Relaxed structures from a DFT study of Zr on Hf's site next to interstitial N in HfO2 (P21/c)

They can include metastable forms, forms that only their symmetry keeps from distorting, and reference structures, such as a clean host or a free molecule. Many lattices were held, and may come from another functional. Learned potentials proposed many of the starting structures, and made any amorphous part.

A supercell with the defect (47 Hf, 1 N, 96 O and 1 Zr atoms, charge +3), relaxed in r2SCAN:
145
Lattice="-4.2489 10.3633 -5.2169 4.2489 10.3633 5.2169 11.0918 -5.1816 -5.2374" pbc="T T T"
Hf 7.705 5.404 -8.916
O 6.134 6.532 -7.934
O 6.626 9.046 -7.768
O 6.677 3.829 -7.742
Zr 2.974 7.784 -7.422
O 8.472 0.859 -7.037
O 3.361 5.885 -6.986
O 8.447 6.05 -7.019
O 8.473 11.204 -7.04
Hf 5.12 4.92 -6.748
Hf 5.146 10.224 -6.737
Hf 7.312 2.371 -6.322
Hf 7.299 7.563 -6.309
O 3.939 3.404 -6.063
O 9.023 8.629 -6.055
O 8.988 -1.71 -5.961
O 9.038 3.446 -6.049
O 4.035 8.648 -5.987
O -1.175 8.656 -5.942
N 1.838 7.55 -5.364
O 10.866 11.617 -5.357
O 10.813 -3.914 -5.326
O 5.724 1.272 -5.335
O 10.854 1.25 -5.335
O 5.699 6.439 -5.326
O 10.847 6.45 -5.332
O 0.763 6.608 -5.256
O 0.643 11.424 -5.309
O 5.743 11.627 -5.328
O 6.235 3.914 -5.121
O 6.267 9.129 -5.101
O 1.243 8.814 -5.01
O 8.086 1.676 -4.443
O 8.018 6.917 -4.417
O -2.198 12.08 -4.418
O 2.91 12.077 -4.406
O 8.053 12.108 -4.423
O 2.686 7.126 -4.343
Hf 9.843 -2.378 -4.174
Hf 9.784 2.813 -4.157
Hf 4.631 13.131 -4.155
Hf 9.8 13.149 -4.165
Hf 4.639 2.82 -4.149
Hf 4.741 8.036 -4.113
Hf 9.756 7.977 -4.15
Hf -0.47 13.145 -4.126
Hf -0.59 8.001 -4.012
Hf 6.856 15.596 -3.769
Hf 12.011 0.223 -3.724
Hf 6.816 0.291 -3.737
Hf 6.858 5.387 -3.709
Hf 11.981 5.407 -3.697
Hf 11.961 10.546 -3.706
Hf 6.903 10.602 -3.693
Hf 1.717 5.308 -3.605
Hf 1.789 10.565 -3.625
O 8.584 4.307 -3.454
O 3.503 4.405 -3.478
O 8.646 14.689 -3.484
O -1.667 9.532 -3.378
O 3.513 9.506 -3.417
O 8.619 9.521 -3.437
O 3.498 14.683 -3.423
O 8.424 -1.06 -3.268
O 5.39 16.88 -2.826
O 10.411 1.322 -2.741
O 5.281 1.351 -2.734
O 0.154 6.505 -2.695
O 5.259 6.528 -2.732
O 10.405 6.513 -2.74
O 0.191 11.71 -2.702
O 5.302 11.692 -2.722
O 10.416 11.684 -2.732
O 5.72 -1.261 -2.586
O 0.683 3.846 -2.507
O 5.772 3.842 -2.506
O 10.906 3.839 -2.525
O 0.646 9.045 -2.473
O 5.814 9.027 -2.518
O 10.91 9.008 -2.507
O 0.686 14.221 -2.497
O 5.806 14.184 -2.546
O 2.481 0.849 -1.823
O 7.618 0.863 -1.831
O 2.491 6.03 -1.785
O 7.582 6.021 -1.822
O 2.509 11.234 -1.798
O 7.6 11.211 -1.782
O 2.572 16.47 -1.829
O 12.706 6.05 -1.748
Hf 4.153 -0.24 -1.586
Hf 9.313 4.945 -1.564
Hf 4.263 15.362 -1.613
Hf -0.918 4.969 -1.508
Hf 4.231 4.956 -1.515
Hf 4.242 10.148 -1.518
Hf 9.334 10.144 -1.539
Hf -0.901 10.179 -1.481
Hf -0.888 15.321 -1.521
Hf 6.421 2.347 -1.086
Hf 1.328 2.36 -1.092
Hf 11.579 2.377 -1.117
Hf 6.42 7.535 -1.108
Hf 1.323 7.567 -1.071
Hf 11.509 7.567 -1.096
Hf 6.442 12.733 -1.092
Hf 1.328 12.761 -1.081
Hf 1.329 17.924 -1.097
O 3.074 3.403 -0.853
O 13.299 3.432 -0.851
O 8.161 8.6 -0.862
O 8.134 3.432 -0.826
O 3.051 8.635 -0.819
O 3.056 13.86 -0.835
O 10.009 6.395 -0.163
O 4.859 6.408 -0.108
O 4.86 11.635 -0.116
O 0.261 3.927 0.093
O 5.35 3.874 0.115
O 10.451 3.869 0.053
O 0.251 9.121 0.123
O 5.355 9.106 0.089
O 10.451 9.115 0.09
O 0.238 14.284 0.111
O 5.329 14.375 0.074
O 0.266 19.479 0.101
O 2.066 6.929 0.821
O 7.164 6.874 0.769
O 2.064 12.102 0.81
O 7.143 12.133 0.828
O 2.063 17.231 0.809
O 12.183 6.995 1.032
Hf 8.84 7.965 1.019
Hf 3.792 7.996 1.086
Hf 3.768 13.18 1.055
Hf 5.987 5.378 1.519
Hf 5.964 10.59 1.5
O 2.632 4.305 1.778
O 2.625 9.523 1.801
O 7.669 9.472 1.763
O 2.607 14.664 1.828
O 4.457 6.516 2.503
O 4.42 11.714 2.505
O 4.934 9.03 2.712
Hf 3.355 10.148 3.692

A supercell with the defect (31 Hf, 1 N, 64 O and 1 Zr atoms, charge +3), relaxed in r2SCAN:
97
Lattice="1.7293 0 -10.4475 9.3624 0 5.2101 -5.1136 -10.3633 0.0068" pbc="T T T"
O -1.35 -8.554 -9.588
Hf 0.5 -2.335 -9.328
Hf -2.496 -10.106 -8.921
O -0.734 -5.924 -8.683
O 4.311 -0.869 -8.68
O 1.04 -8.996 -7.938
O 1.053 -3.83 -7.927
O 1.545 -6.499 -7.723
O 1.576 -1.332 -7.723
O -1.76 -9.524 -7.026
O 3.427 -4.272 -7.04
Hf 5.132 -5.367 -6.838
Hf 5.035 -0.236 -6.798
Hf -0.022 -5.405 -6.728
Hf 2.207 -7.995 -6.309
Hf 2.219 -2.807 -6.309
O -1.169 -6.97 -6.091
O 3.928 -6.892 -6.077
O 3.948 -1.715 -5.955
N 6.957 -2.812 -5.364
O 0.659 -9.289 -5.307
O 5.742 -9.063 -5.334
O 0.615 -3.931 -5.32
O 5.881 -3.749 -5.258
O 1.107 -6.479 -5.123
O 6.195 -6.331 -5.149
O 1.135 -1.259 -5.122
O 6.36 -1.542 -5.011
O -2.188 -8.641 -4.42
O 2.932 -8.633 -4.416
O 2.906 -3.477 -4.402
O 7.805 -3.237 -4.343
Hf -0.447 -7.609 -4.156
Hf 4.639 -7.538 -4.172
Hf -0.382 -2.384 -4.166
Hf 4.527 -2.364 -4.019
Hf -3.372 -10.121 -3.692
Hf 1.731 -5.014 -3.693
Hf 1.809 -10.157 -3.639
Hf 6.829 -5.046 -3.6
O -1.582 -6.064 -3.484
O 3.479 -6.034 -3.441
O 8.633 -0.873 -3.412
O 3.452 -0.825 -3.39
O 0.188 -9.044 -2.704
O 5.29 -9.019 -2.724
O 5.269 -3.853 -2.709
O 0.155 -3.844 -2.716
O 0.693 -6.543 -2.518
O 5.795 -6.518 -2.526
O 0.637 -1.322 -2.539
O 5.764 -1.331 -2.473
O -2.662 -9.504 -1.766
O 2.512 -9.504 -1.81
O 2.457 -4.34 -1.805
O 7.591 -4.32 -1.727
Hf -0.854 -5.442 -1.525
Hf 4.182 -5.403 -1.536
Hf 4.2 -0.191 -1.501
Hf 9.356 -0.219 -1.528
Hf 1.314 -7.996 -1.097
Hf 6.434 -8.009 -1.108
Hf 1.297 -2.816 -1.106
Hf 6.395 -2.779 -1.069
O 3.042 -1.765 -0.861
O -2.027 -6.95 -0.822
O 3.027 -6.921 -0.819
O 8.137 -1.711 -0.752
O -0.272 -9.083 -0.088
O 4.862 -9.126 -0.112
O 4.891 -3.965 -0.143
O -0.289 -3.927 -0.096
O 5.345 -6.498 0.051
O 0.27 -6.442 0.112
O 0.28 -1.228 0.121
O 5.327 -1.245 0.11
O 2.088 -8.696 0.781
O 2.028 -3.469 0.78
O 7.073 -3.368 1.028
Hf 3.723 -2.4 1.035
Hf 3.768 -7.587 1.053
Hf -1.328 -7.524 1.099
Hf 0.825 -10.08 1.507
Hf 5.995 -5.13 1.453
Hf 0.876 -4.98 1.528
O 2.632 -6.042 1.793
O 7.559 -1.064 1.957
O 4.52 -3.849 2.402
O 4.408 -9.039 2.486
O 4.86 -1.263 2.65
O 4.943 -6.546 2.671
Zr 6.361 -2.58 3.026
O 1.645 -9.497 3.4
O 6.747 -4.487 3.437
Hf 8.525 -0.137 3.706
Hf 5.593 -7.959 4.139
O 7.416 -1.715 4.461

A supercell with the defect (31 Hf, 1 N, 64 O and 1 Zr atoms, charge +3), relaxed in HSE06:
97
Lattice="1.7293 0 -10.4475 9.3624 0 5.2101 -5.1136 -10.3633 0.0068" pbc="T T T"
O -1.336 -8.576 -9.611
Hf 0.494 -2.333 -9.332
Hf -2.495 -10.106 -8.924
O -0.747 -5.945 -8.662
O 4.296 -0.89 -8.663
O 1.05 -8.995 -7.949
O 1.065 -3.83 -7.937
O 1.536 -6.497 -7.717
O 1.566 -1.331 -7.717
O 3.439 -4.253 -7.062
O -1.747 -9.502 -7.05
Hf 5.123 -5.375 -6.839
Hf 5.025 -0.23 -6.807
Hf -0.026 -5.406 -6.727
Hf 2.21 -7.999 -6.31
Hf 2.226 -2.806 -6.311
O -1.179 -6.954 -6.071
O 3.916 -6.879 -6.06
O 3.944 -1.695 -5.935
N 6.95 -2.817 -5.353
O 0.675 -9.3 -5.317
O 5.752 -9.063 -5.343
O 0.626 -3.928 -5.327
O 5.898 -3.745 -5.255
O 1.097 -6.484 -5.117
O 6.182 -6.331 -5.139
O 1.126 -1.263 -5.116
O 6.369 -1.583 -4.989
O -2.173 -8.665 -4.441
O 2.945 -8.65 -4.435
O 2.926 -3.501 -4.428
O 7.809 -3.25 -4.358
Hf -0.453 -7.608 -4.155
Hf 4.636 -7.538 -4.173
Hf -0.387 -2.386 -4.164
Hf 4.523 -2.37 -4.015
Hf -3.367 -10.123 -3.693
Hf 1.738 -5.015 -3.694
Hf 1.817 -10.155 -3.639
Hf 6.829 -5.046 -3.592
O -1.593 -6.085 -3.466
O 3.47 -6.055 -3.421
O 3.435 -0.851 -3.367
O 8.627 -0.884 -3.398
O 0.201 -9.045 -2.712
O 5.302 -9.019 -2.731
O 5.275 -3.854 -2.709
O 0.169 -3.848 -2.725
O 0.687 -6.54 -2.512
O 5.787 -6.512 -2.517
O 0.623 -1.322 -2.535
O 5.752 -1.329 -2.464
O -2.647 -9.482 -1.789
O 2.525 -9.487 -1.83
O 2.473 -4.318 -1.827
O 7.598 -4.308 -1.735
Hf -0.856 -5.444 -1.527
Hf 4.179 -5.402 -1.533
Hf 4.196 -0.192 -1.502
Hf 9.354 -0.221 -1.527
Hf 1.32 -7.996 -1.099
Hf 6.437 -8.008 -1.106
Hf 1.301 -2.818 -1.106
Hf 6.397 -2.777 -1.066
O -2.038 -6.932 -0.805
O 3.016 -6.902 -0.798
O 3.027 -1.744 -0.839
O 8.13 -1.699 -0.737
O -0.259 -9.082 -0.097
O 4.873 -9.126 -0.119
O 4.901 -3.966 -0.148
O -0.279 -3.924 -0.104
O 5.337 -6.5 0.062
O 0.259 -6.443 0.118
O 0.268 -1.229 0.127
O 5.316 -1.248 0.114
O 2.099 -8.713 0.761
O 2.043 -3.491 0.758
O 7.073 -3.37 1.028
Hf 3.718 -2.4 1.034
Hf 3.764 -7.589 1.053
Hf -1.331 -7.523 1.096
Hf 0.829 -10.079 1.504
Hf 5.997 -5.127 1.459
Hf 0.88 -4.979 1.527
O 2.621 -6.061 1.813
O 7.548 -1.076 1.969
O 4.53 -3.848 2.398
O 4.418 -9.043 2.479
O 4.934 -6.542 2.679
O 4.856 -1.257 2.653
Zr 6.351 -2.576 3.035
O 1.656 -9.48 3.378
O 6.763 -4.473 3.42
Hf 8.519 -0.138 3.703
Hf 5.601 -7.962 4.138
O 7.407 -1.704 4.463

A supercell with the defect (31 Hf, 1 N, 64 O and 1 Zr atoms, charge +3), relaxed in PBEsol:
97
Lattice="1.7293 0 -10.4475 9.3624 0 5.2101 -5.1136 -10.3633 0.0068" pbc="T T T"
O -1.347 -8.555 -9.591
Hf 0.506 -2.332 -9.325
Hf -2.497 -10.1 -8.919
O -0.736 -5.925 -8.679
O 4.31 -0.869 -8.676
O 1.041 -8.997 -7.937
O 1.055 -3.829 -7.924
O 1.544 -6.501 -7.723
O 1.578 -1.332 -7.722
O -1.754 -9.522 -7.027
O 3.428 -4.272 -7.042
Hf 5.132 -5.37 -6.839
Hf 5.038 -0.242 -6.795
Hf -0.021 -5.41 -6.726
Hf 2.205 -8.001 -6.309
Hf 2.215 -2.812 -6.308
O -1.174 -6.966 -6.085
O 3.926 -6.892 -6.076
O 3.944 -1.716 -5.953
N 6.964 -2.812 -5.366
O 0.661 -9.285 -5.307
O 5.742 -9.065 -5.331
O 0.615 -3.931 -5.318
O 5.89 -3.746 -5.256
O 1.107 -6.478 -5.125
O 6.193 -6.329 -5.15
O 1.134 -1.257 -5.122
O 6.358 -1.537 -5.016
O -2.186 -8.641 -4.421
O 2.935 -8.633 -4.417
O 2.907 -3.478 -4.402
O 7.808 -3.23 -4.348
Hf -0.445 -7.604 -4.155
Hf 4.641 -7.533 -4.173
Hf -0.382 -2.381 -4.163
Hf 4.528 -2.36 -4.018
Hf -3.375 -10.116 -3.692
Hf 1.728 -5.01 -3.693
Hf 1.808 -10.154 -3.641
Hf 6.826 -5.04 -3.598
O -1.583 -6.063 -3.479
O 3.477 -6.034 -3.439
O 8.632 -0.874 -3.412
O 3.449 -0.823 -3.389
O 0.19 -9.045 -2.703
O 5.291 -9.018 -2.721
O 5.268 -3.851 -2.706
O 0.155 -3.844 -2.715
O 0.692 -6.545 -2.52
O 5.793 -6.517 -2.527
O 0.636 -1.323 -2.539
O 5.763 -1.332 -2.474
O -2.659 -9.502 -1.769
O 2.514 -9.505 -1.81
O 2.458 -4.341 -1.805
O 7.594 -4.316 -1.73
Hf -0.853 -5.445 -1.525
Hf 4.183 -5.408 -1.535
Hf 4.202 -0.195 -1.5
Hf 9.357 -0.225 -1.526
Hf 1.311 -8.002 -1.097
Hf 6.432 -8.013 -1.107
Hf 1.295 -2.821 -1.105
Hf 6.392 -2.782 -1.07
O 3.04 -1.765 -0.86
O -2.031 -6.947 -0.819
O 3.023 -6.921 -0.816
O 8.135 -1.712 -0.75
O -0.273 -9.083 -0.088
O 4.862 -9.127 -0.11
O 4.892 -3.967 -0.14
O -0.287 -3.929 -0.093
O 5.342 -6.498 0.049
O 0.269 -6.442 0.111
O 0.281 -1.227 0.122
O 5.326 -1.244 0.108
O 2.089 -8.697 0.781
O 2.031 -3.469 0.78
O 7.072 -3.365 1.028
Hf 3.726 -2.395 1.036
Hf 3.769 -7.583 1.054
Hf -1.326 -7.52 1.099
Hf 0.824 -10.078 1.508
Hf 5.992 -5.125 1.454
Hf 0.874 -4.976 1.528
O 2.63 -6.041 1.794
O 7.558 -1.065 1.959
O 4.525 -3.846 2.405
O 4.408 -9.037 2.49
O 4.86 -1.267 2.647
O 4.942 -6.547 2.67
Zr 6.365 -2.581 3.021
O 1.647 -9.5 3.4
O 6.748 -4.487 3.432
Hf 8.526 -0.144 3.708
Hf 5.59 -7.965 4.139
O 7.419 -1.722 4.461

A supercell with the defect (31 Hf, 1 N, 64 O and 1 Zr atoms, charge +3), relaxed in RPBE:
97
Lattice="1.7293 0 -10.4475 9.3624 0 5.2101 -5.1136 -10.3633 0.0068" pbc="T T T"
O -1.382 -8.503 -9.544
Hf 0.51 -2.338 -9.325
Hf -2.493 -10.104 -8.916
O -0.704 -5.878 -8.724
O 4.347 -0.821 -8.719
O 1.024 -8.995 -7.923
O 1.039 -3.827 -7.913
O 1.559 -6.505 -7.73
O 1.596 -1.336 -7.73
O -1.785 -9.568 -6.983
O 3.407 -4.308 -6.999
Hf 5.143 -5.358 -6.843
Hf 5.045 -0.243 -6.789
Hf -0.021 -5.406 -6.729
Hf 2.207 -7.994 -6.306
Hf 2.212 -2.809 -6.306
O -1.144 -7.008 -6.13
O 3.951 -6.923 -6.113
O 3.961 -1.754 -5.985
N 6.965 -2.802 -5.367
O 0.64 -9.286 -5.293
O 5.729 -9.067 -5.322
O 0.6 -3.939 -5.313
O 5.877 -3.742 -5.26
O 6.21 -6.323 -5.165
O 1.12 -6.473 -5.131
O 1.146 -1.25 -5.13
O 6.361 -1.509 -5.039
O -2.218 -8.591 -4.379
O 2.909 -8.597 -4.378
O 2.866 -3.429 -4.352
O 7.797 -3.211 -4.322
Hf -0.442 -7.612 -4.157
Hf 4.642 -7.536 -4.175
Hf -0.377 -2.382 -4.17
Hf 4.525 -2.356 -4.02
Hf -3.377 -10.117 -3.689
Hf 1.722 -5.014 -3.69
Hf 1.804 -10.158 -3.637
Hf 6.833 -5.043 -3.608
O -1.554 -6.022 -3.52
O 3.503 -5.988 -3.481
O 3.484 -0.771 -3.43
O 8.653 -0.845 -3.444
O 0.172 -9.04 -2.691
O 5.273 -9.015 -2.716
O 0.135 -3.836 -2.705
O 5.259 -3.849 -2.706
O 0.702 -6.55 -2.527
O 5.808 -6.524 -2.54
O 0.655 -1.324 -2.546
O 5.778 -1.335 -2.485
O 2.488 -9.54 -1.774
O 2.424 -4.385 -1.76
O -2.694 -9.548 -1.72
O 7.574 -4.349 -1.705
Hf -0.854 -5.44 -1.526
Hf 4.182 -5.403 -1.54
Hf 4.2 -0.189 -1.498
Hf 9.36 -0.218 -1.531
Hf 1.307 -7.998 -1.094
Hf 6.433 -8.01 -1.111
Hf 1.294 -2.814 -1.105
Hf 6.391 -2.781 -1.075
O -2.006 -6.986 -0.857
O 3.049 -6.96 -0.858
O 3.073 -1.811 -0.905
O 8.153 -1.739 -0.782
O -0.291 -9.087 -0.075
O 4.848 -9.13 -0.103
O 4.877 -3.966 -0.134
O -0.302 -3.935 -0.085
O 5.355 -6.491 0.033
O 0.284 -6.44 0.105
O 0.298 -1.225 0.114
O 5.344 -1.24 0.103
O 2.068 -8.669 0.818
O 2 -3.423 0.824
Hf 3.771 -7.585 1.05
O 7.07 -3.362 1.035
Hf 3.73 -2.402 1.034
Hf -1.328 -7.525 1.102
Hf 5.997 -5.133 1.446
Hf 0.82 -10.083 1.516
Hf 0.873 -4.981 1.53
O 2.656 -6.003 1.755
O 7.572 -1.049 1.936
O 4.512 -3.845 2.414
O 4.39 -9.033 2.494
O 4.958 -6.556 2.659
O 4.868 -1.28 2.653
Zr 6.373 -2.593 3.018
O 1.62 -9.537 3.441
O 6.722 -4.507 3.467
Hf 8.528 -0.141 3.71
Hf 5.586 -7.958 4.142
O 7.436 -1.743 4.449
